Relaxed surfaces of HfIrPd2 (P4/mmm)

Miller indices refer to the conventional cell with roughly a = 3.9 Å, c = 4.0 Å. A slab's termination, or an adsorbate's site, needn't be the most stable one. Unless it was free, the lattice is the bulk crystal's, which may come from another functional.

A (111) slab (4 Hf, 4 Ir and 8 Pd atoms), relaxed in RPBE:
16
Lattice="5.6367 0 0 2.8183 4.9787 0 0 0 21.9699" pbc="T T F"
Pd 1.409 0.941 7.462
Pd 4.227 0.941 7.462
Ir 2.818 3.427 7.579
Hf 5.637 3.371 7.651
Hf 2.818 1.818 9.706
Ir 5.637 1.805 9.828
Pd 4.23 4.322 9.849
Pd 7.043 4.322 9.849
Ir 2.818 0.175 12.142
Pd 4.23 2.637 12.121
Pd 7.043 2.637 12.121
Hf 5.637 0.163 12.264
Hf 5.637 3.588 14.319
Ir 2.818 3.533 14.391
Pd 1.409 1.039 14.508
Pd 4.228 1.039 14.508

A (111) slab with C added as an adsorbate (1 C, 4 Hf, 4 Ir and 8 Pd atoms), relaxed in RPBE with the first 8 atoms held:
17
Lattice="5.6367 0 0 2.8183 4.9787 0 0 0 21.9699" pbc="T T F"
Pd 1.409 0.941 6.212
Pd 4.227 0.941 6.212
Ir 2.818 3.427 6.329
Hf 5.637 3.371 6.401
Hf 2.818 1.818 8.456
Ir 5.637 1.805 8.578
Pd 4.23 4.322 8.599
Pd 7.043 4.322 8.599
Ir 2.819 0.221 10.945
Hf 5.637 0.22 10.908
Pd 4.231 2.687 10.911
Pd 7.043 2.687 10.911
Hf 5.637 3.666 13.055
Ir 2.818 3.544 13.242
Pd 1.41 1.133 13.347
Pd 4.227 1.133 13.349
C 5.637 0.049 14.308
